Relaxed structures from a DFT study of (benzene)(1,3-cyclohexadiene)ruthenium adsorbed on Si0.5Ge0.5(100)-(2×1), with one H on each dimer atom

They can include metastable forms and reference structures, such as a clean host or a free molecule. Learned potentials proposed many of the starting structures, and made any amorphous part.

A slab (C12Ge28H38RuSi28), relaxed in r2SCAN+rVV10 with the first 32 atoms held:
107
Lattice="11.0667 0 0 0 11.0667 0 0 0 32" pbc="T T F"
H 3.598 0.842 5.015
H 9.121 0.841 5.006
H 4.704 1.916 5.021
H 10.257 1.954 5.036
H 0.807 3.582 5.037
H 6.372 3.599 5.017
H 1.93 4.685 5.029
H 7.483 4.721 5.046
H 9.133 6.326 5.044
H 3.584 6.371 5
H 4.724 7.489 5.036
H 10.237 7.505 5.044
H 0.831 9.102 5.049
H 6.342 9.119 5.042
H 1.928 10.234 5.017
H 7.467 10.225 5.018
Ge 2.767 0 5.959
Ge 8.3 0 5.959
Si 0 2.767 5.959
Ge 5.533 2.767 5.959
Ge 2.767 5.533 5.959
Si 8.3 5.533 5.959
Si 0 8.3 5.959
Si 5.533 8.3 5.959
Si 1.383 1.383 7.343
Ge 6.917 1.383 7.343
Si 4.15 4.15 7.343
Ge 9.683 4.15 7.343
Si 1.383 6.917 7.343
Si 6.917 6.917 7.343
Ge 4.15 9.683 7.343
Ge 9.683 9.683 7.343
Si 2.725 2.807 8.675
Si 0.052 5.512 8.703
Ge 5.532 5.534 8.72
Ge 2.754 8.277 8.741
Si 8.259 8.303 8.689
Si 5.549 11.048 8.716
Ge 11.064 0.045 8.76
Ge 8.332 2.74 8.786
Ge 4.119 1.385 9.988
Ge 9.668 6.9 9.986
Si 1.369 4.128 10.136
Si 6.931 4.162 10.057
Si 1.396 9.701 10.054
Si 9.714 1.396 10.228
Ge 4.163 6.92 10.222
Ge 6.906 9.667 10.171
Ge 5.535 2.778 11.368
Si 8.279 5.543 11.35
Ge 11.056 8.324 11.363
Si 2.768 11.054 11.354
Si 0.036 2.761 11.576
Ge 2.732 5.492 11.618
Si 5.537 8.307 11.642
Ge 8.34 11.059 11.639
Si 1.458 1.285 12.817
Ge 9.63 4.234 12.841
Si 6.992 6.838 12.838
Si 4.08 9.776 12.838
Ge 6.826 1.438 12.936
Ge 1.291 6.988 12.929
Si 9.782 9.606 12.913
Ge 4.227 4.079 12.955
Si 4.988 0.461 14.112
Ge 3.249 2.18 14.144
Si 6.07 5.084 14.116
Si 10.524 6.044 14.119
Ge 8.801 7.777 14.118
Ge 2.27 8.876 14.131
Si 0.512 10.589 14.07
Ge 7.777 3.326 14.159
H 5.337 0.046 15.503
H 2.482 5.298 15.547
H 5.746 5.513 15.506
H 10.863 5.619 15.505
H 0.162 11.004 15.463
H 2.794 2.526 15.569
H 8.19 2.983 15.602
H 8.378 8.141 15.55
H 2.675 8.542 15.575
H 10.99 2.651 16.053
C 2.647 5.429 16.614
H 4.185 3.873 16.845
H 1.01 6.771 16.978
C 0.121 2.834 17.103
H 9.824 4.512 17.237
H 1.612 1.265 17.284
C 3.592 4.639 17.331
C 1.866 6.291 17.449
C 1.075 2.054 17.797
C 10.522 3.884 17.776
Ru 1.628 4.221 18.04
H 3.037 7.986 18.072
C 2.538 7.118 18.527
C 3.573 4.853 18.746
C 1.361 2.335 19.153
C 10.768 4.132 19.156
H 1.773 7.522 19.194
H 4.133 4.136 19.343
C 3.54 6.26 19.307
H 4.546 6.699 19.271
H 2.133 1.777 19.667
H 10.261 4.946 19.658
C 0.653 3.36 19.844
H 3.265 6.214 20.364
H 0.885 3.577 20.878

A slab (C12Ge28H38RuSi28), relaxed in r2SCAN+rVV10 with the first 32 atoms held:
107
Lattice="11.0667 0 0 0 11.0667 0 0 0 32" pbc="T T F"
H 3.598 0.842 5.015
H 9.121 0.841 5.006
H 4.704 1.916 5.021
H 10.257 1.954 5.036
H 0.807 3.582 5.037
H 6.372 3.599 5.017
H 1.93 4.685 5.029
H 7.483 4.721 5.046
H 9.133 6.326 5.044
H 3.584 6.371 5
H 4.724 7.489 5.036
H 10.237 7.505 5.044
H 0.831 9.102 5.049
H 6.342 9.119 5.042
H 1.928 10.234 5.017
H 7.467 10.225 5.018
Ge 2.767 0 5.959
Ge 8.3 0 5.959
Si 0 2.767 5.959
Ge 5.533 2.767 5.959
Ge 2.767 5.533 5.959
Si 8.3 5.533 5.959
Si 0 8.3 5.959
Si 5.533 8.3 5.959
Si 1.383 1.383 7.343
Ge 6.917 1.383 7.343
Si 4.15 4.15 7.343
Ge 9.683 4.15 7.343
Si 1.383 6.917 7.343
Si 6.917 6.917 7.343
Ge 4.15 9.683 7.343
Ge 9.683 9.683 7.343
Si 2.725 2.807 8.675
Si 0.049 5.514 8.704
Ge 5.533 5.533 8.72
Ge 2.753 8.278 8.742
Si 8.258 8.304 8.689
Si 5.551 11.046 8.715
Ge 11.062 0.046 8.759
Ge 8.332 2.74 8.787
Ge 4.12 1.385 9.985
Ge 9.664 6.902 9.989
Si 1.367 4.128 10.136
Si 6.933 4.163 10.059
Si 1.392 9.701 10.053
Si 9.715 1.399 10.231
Ge 4.161 6.918 10.22
Ge 6.908 9.668 10.171
Si 2.766 11.057 11.348
Ge 5.538 2.775 11.366
Si 8.278 5.544 11.356
Ge 11.05 8.329 11.367
Si 0.035 2.767 11.581
Ge 2.728 5.493 11.617
Si 5.537 8.304 11.638
Ge 8.342 11.06 11.641
Si 1.46 1.288 12.816
Si 6.988 6.839 12.842
Si 4.078 9.774 12.826
Ge 6.831 1.441 12.938
Ge 4.226 4.075 12.947
Ge 9.629 4.24 12.851
Ge 1.282 6.988 12.929
Si 9.78 9.611 12.922
Si 4.992 0.451 14.096
Ge 3.259 2.174 14.142
Si 6.066 5.075 14.112
Si 10.517 6.055 14.135
Ge 8.79 7.786 14.123
Ge 2.265 8.879 14.121
Si 0.513 10.599 14.074
Ge 7.781 3.326 14.168
H 5.341 0.007 15.474
H 5.715 5.489 15.505
H 10.857 5.655 15.533
H 8.34 8.159 15.544
H 0.188 11.027 15.466
H 2.833 2.51 15.581
H 8.199 2.995 15.608
H 2.668 8.536 15.566
H 7.962 10.906 15.569
H 5.452 8.21 16.049
C 8.109 11.044 16.638
H 9.687 9.532 16.889
H 6.428 1.27 16.98
C 5.641 8.389 17.102
H 4.235 10.032 17.241
H 7.175 6.862 17.274
C 9.068 10.283 17.367
C 7.292 0.817 17.463
C 6.615 7.631 17.792
C 4.945 9.417 17.779
H 8.405 2.545 18.097
Ru 7.108 9.808 18.053
C 7.927 1.664 18.547
C 9.026 10.497 18.781
H 7.142 2.046 19.205
C 6.886 7.908 19.152
C 5.181 9.662 19.162
C 8.944 0.836 19.341
H 9.937 1.305 19.316
H 9.599 9.797 19.385
H 7.671 7.367 19.665
H 4.652 10.459 19.668
C 6.149 8.909 19.848
H 8.658 0.782 20.394
H 6.373 9.123 20.884

A slab (C12Ge28H38RuSi28), relaxed in r2SCAN+rVV10 with the first 32 atoms held:
107
Lattice="11.0667 0 0 0 11.0667 0 0 0 32" pbc="T T F"
H 3.598 0.842 5.015
H 9.121 0.841 5.006
H 4.704 1.916 5.021
H 10.257 1.954 5.036
H 0.807 3.582 5.037
H 6.372 3.599 5.017
H 1.93 4.685 5.029
H 7.483 4.721 5.046
H 9.133 6.326 5.044
H 3.584 6.371 5
H 4.724 7.489 5.036
H 10.237 7.505 5.044
H 0.831 9.102 5.049
H 6.342 9.119 5.042
H 1.928 10.234 5.017
H 7.467 10.225 5.018
Ge 2.767 0 5.959
Ge 8.3 0 5.959
Si 0 2.767 5.959
Ge 5.533 2.767 5.959
Ge 2.767 5.533 5.959
Si 8.3 5.533 5.959
Si 0 8.3 5.959
Si 5.533 8.3 5.959
Si 1.383 1.383 7.343
Ge 6.917 1.383 7.343
Si 4.15 4.15 7.343
Ge 9.683 4.15 7.343
Si 1.383 6.917 7.343
Si 6.917 6.917 7.343
Ge 4.15 9.683 7.343
Ge 9.683 9.683 7.343
Si 2.724 2.808 8.675
Si 0.05 5.513 8.704
Ge 5.532 5.535 8.72
Ge 2.754 8.277 8.741
Si 8.259 8.303 8.69
Si 5.55 11.047 8.715
Ge 11.063 0.045 8.76
Ge 8.331 2.741 8.787
Ge 4.118 1.387 9.984
Ge 9.666 6.901 9.99
Si 1.367 4.13 10.137
Si 6.932 4.164 10.058
Si 1.394 9.7 10.054
Si 9.713 1.397 10.229
Ge 4.163 6.921 10.223
Ge 6.907 9.666 10.171
Si 2.767 11.057 11.349
Ge 5.534 2.779 11.365
Si 8.277 5.543 11.357
Ge 11.056 8.325 11.368
Si 0.033 2.764 11.576
Ge 2.729 5.495 11.618
Si 5.538 8.306 11.642
Ge 8.34 11.058 11.639
Si 1.456 1.287 12.812
Ge 9.63 4.236 12.848
Si 6.989 6.837 12.846
Si 4.081 9.78 12.831
Ge 6.825 1.44 12.932
Ge 4.227 4.081 12.95
Ge 1.29 6.989 12.937
Si 9.781 9.607 12.917
Si 4.988 0.462 14.108
Ge 3.251 2.181 14.133
Si 6.063 5.082 14.122
Si 10.525 6.043 14.131
Ge 8.802 7.777 14.123
Ge 2.273 8.884 14.127
Si 0.513 10.594 14.07
Ge 7.772 3.326 14.159
H 5.335 0.048 15.5
H 5.726 5.5 15.514
H 10.862 5.62 15.521
H 0.17 11.012 15.464
H 2.796 2.529 15.555
H 8.178 2.973 15.601
H 2.519 5.262 15.566
H 8.377 8.144 15.555
H 2.691 8.565 15.569
H 10.961 2.695 16.071
C 2.655 5.426 16.633
H 1.115 6.982 16.865
H 3.979 3.776 16.996
C 0.052 2.914 17.122
H 9.576 4.439 17.221
H 1.708 1.533 17.333
C 1.877 6.382 17.35
C 3.509 4.636 17.468
C 1.076 2.252 17.838
C 10.339 3.9 17.768
Ru 1.433 4.426 18.061
H 5.212 5.798 18.083
C 4.345 5.302 18.542
C 2.092 6.361 18.765
C 10.581 4.209 19.128
C 1.291 2.528 19.219
H 4.75 4.535 19.206
C 3.496 6.307 19.33
H 3.948 7.308 19.306
H 1.381 6.931 19.361
H 10.02 5 19.609
H 2.082 2.022 19.756
C 0.51 3.504 19.862
H 3.442 6.021 20.384
H 0.701 3.759 20.896

A slab (C12Ge28H38RuSi28), relaxed in r2SCAN+rVV10 with the first 32 atoms held:
107
Lattice="11.0667 0 0 0 11.0667 0 0 0 32" pbc="T T F"
H 3.598 0.842 5.015
H 9.121 0.841 5.006
H 4.704 1.916 5.021
H 10.257 1.954 5.036
H 0.807 3.582 5.037
H 6.372 3.599 5.017
H 1.93 4.685 5.029
H 7.483 4.721 5.046
H 9.133 6.326 5.044
H 3.584 6.371 5
H 4.724 7.489 5.036
H 10.237 7.505 5.044
H 0.831 9.102 5.049
H 6.342 9.119 5.042
H 1.928 10.234 5.017
H 7.467 10.225 5.018
Ge 2.767 0 5.959
Ge 8.3 0 5.959
Si 0 2.767 5.959
Ge 5.533 2.767 5.959
Ge 2.767 5.533 5.959
Si 8.3 5.533 5.959
Si 0 8.3 5.959
Si 5.533 8.3 5.959
Si 1.383 1.383 7.343
Ge 6.917 1.383 7.343
Si 4.15 4.15 7.343
Ge 9.683 4.15 7.343
Si 1.383 6.917 7.343
Si 6.917 6.917 7.343
Ge 4.15 9.683 7.343
Ge 9.683 9.683 7.343
Si 2.725 2.807 8.674
Si 0.05 5.514 8.704
Ge 5.533 5.534 8.72
Ge 2.753 8.278 8.742
Si 8.258 8.304 8.688
Si 5.55 11.046 8.715
Ge 11.063 0.045 8.759
Ge 8.332 2.739 8.787
Ge 4.117 1.384 9.983
Ge 9.665 6.903 9.986
Si 1.369 4.128 10.134
Si 6.933 4.164 10.058
Si 1.392 9.7 10.055
Si 9.712 1.394 10.23
Ge 4.165 6.92 10.221
Ge 6.907 9.666 10.172
Ge 5.534 2.777 11.362
Si 8.28 5.546 11.353
Ge 11.049 8.328 11.368
Si 2.766 11.055 11.351
Si 0.035 2.761 11.573
Ge 2.731 5.494 11.613
Si 5.539 8.305 11.643
Ge 8.34 11.055 11.643
Si 1.453 1.283 12.814
Ge 9.634 4.236 12.837
Si 6.995 6.839 12.847
Si 4.079 9.776 12.832
Ge 6.822 1.438 12.931
Ge 4.226 4.078 12.946
Ge 1.288 6.987 12.925
Si 9.778 9.605 12.928
Si 4.984 0.459 14.106
Ge 3.248 2.179 14.134
Ge 7.784 3.322 14.148
Si 6.071 5.075 14.11
Si 10.53 6.039 14.126
Ge 8.807 7.769 14.131
Ge 2.266 8.878 14.123
Si 0.511 10.594 14.076
H 5.316 0.056 15.502
H 7.961 0.319 15.488
H 5.731 5.482 15.508
H 10.87 5.633 15.522
H 0.181 11.016 15.468
H 2.816 2.52 15.571
H 8.205 2.98 15.583
H 8.396 8.112 15.568
H 2.669 8.538 15.568
C 8.159 0.037 16.518
H 5.411 2.862 16.464
H 6.571 9.591 16.688
H 9.562 1.601 16.949
C 7.388 10.106 17.182
C 9.096 0.709 17.366
C 5.665 2.54 17.468
H 4.09 1.05 17.58
H 7.379 3.856 17.628
H 10.818 10.548 17.767
Ru 7.079 0.918 18.13
C 4.917 1.52 18.098
C 6.774 3.113 18.132
C 9.973 10.986 18.316
C 7.705 9.962 18.57
H 9.561 8.899 18.795
H 10.407 0.603 19.05
C 9.152 9.895 19.014
H 7.018 9.354 19.156
C 5.282 1.084 19.393
C 7.111 2.71 19.456
H 4.746 0.265 19.856
H 7.967 3.146 19.953
C 6.365 1.699 20.085
H 9.2 10.012 20.099
H 6.646 1.349 21.07

A slab (C12Ge28H38RuSi28), relaxed in r2SCAN+rVV10 with the first 32 atoms held:
107
Lattice="11.0667 0 0 0 11.0667 0 0 0 32" pbc="T T F"
H 3.598 0.842 5.015
H 9.121 0.841 5.006
H 4.704 1.916 5.021
H 10.257 1.954 5.036
H 0.807 3.582 5.037
H 6.372 3.599 5.017
H 1.93 4.685 5.029
H 7.483 4.721 5.046
H 9.133 6.326 5.044
H 3.584 6.371 5
H 4.724 7.489 5.036
H 10.237 7.505 5.044
H 0.831 9.102 5.049
H 6.342 9.119 5.042
H 1.928 10.234 5.017
H 7.467 10.225 5.018
Ge 2.767 0 5.959
Ge 8.3 0 5.959
Si 0 2.767 5.959
Ge 5.533 2.767 5.959
Ge 2.767 5.533 5.959
Si 8.3 5.533 5.959
Si 0 8.3 5.959
Si 5.533 8.3 5.959
Si 1.383 1.383 7.343
Ge 6.917 1.383 7.343
Si 4.15 4.15 7.343
Ge 9.683 4.15 7.343
Si 1.383 6.917 7.343
Si 6.917 6.917 7.343
Ge 4.15 9.683 7.343
Ge 9.683 9.683 7.343
Si 2.727 2.81 8.673
Si 0.051 5.517 8.703
Ge 5.533 5.534 8.724
Ge 2.757 8.275 8.745
Si 8.255 8.301 8.687
Si 5.546 11.045 8.716
Ge 11.065 0.045 8.758
Ge 8.332 2.742 8.784
Ge 4.12 1.39 9.986
Ge 9.659 6.898 9.985
Si 1.385 4.146 10.133
Si 6.936 4.163 10.06
Si 1.398 9.701 10.053
Si 9.715 1.399 10.221
Ge 4.163 6.917 10.233
Ge 6.887 9.647 10.17
Ge 5.537 2.782 11.369
Si 8.275 5.545 11.36
Ge 11.051 8.324 11.354
Si 2.769 11.061 11.352
Si 0.05 2.781 11.548
Ge 8.325 11.046 11.602
Ge 2.754 5.487 11.65
Si 5.538 8.28 11.674
Si 1.46 1.319 12.793
Ge 9.656 4.24 12.822
Ge 6.833 1.417 12.906
Si 6.98 6.78 12.889
Ge 1.284 7.005 12.939
Si 9.757 9.612 12.879
Si 4.064 9.775 12.851
Ge 4.302 4.1 12.996
Si 0.443 10.662 14.02
Si 4.992 0.46 14.101
Ge 3.263 2.192 14.127
Ge 7.839 3.269 14.115
Si 10.52 6.054 14.128
Ge 8.796 7.788 14.106
Ge 2.176 8.965 14.113
Si 6.143 5.039 14.317
H 4.229 6.896 14.306
H 0.099 0.002 15.418
C 4.205 6.838 15.388
H 5.343 0.053 15.499
H 8.368 2.796 15.484
H 2.819 5.15 15.488
H 10.853 5.648 15.529
H 8.401 8.172 15.544
H 2.823 2.496 15.575
H 2.473 8.728 15.601
H 5.838 8.187 15.723
H 6.929 5.924 15.898
C 3.36 5.899 16.057
C 5.075 7.598 16.225
H 5.881 2.442 16.463
Ru 5.454 5.529 16.489
H 7.715 4.052 17.042
C 5.771 3.111 17.31
H 4.159 9.131 17.386
C 6.764 4.092 17.55
C 3.437 5.889 17.458
C 4.6 8.138 17.547
H 2.953 5.074 17.987
H 4.073 2.051 18.074
C 3.579 7.195 18.213
H 5.468 8.293 18.196
C 4.773 2.859 18.254
H 2.597 7.681 18.257
C 6.551 4.974 18.641
H 7.279 5.748 18.85
H 3.865 6.989 19.246
C 4.686 3.618 19.416
C 5.534 4.71 19.568
H 3.93 3.404 20.159
H 5.436 5.354 20.435
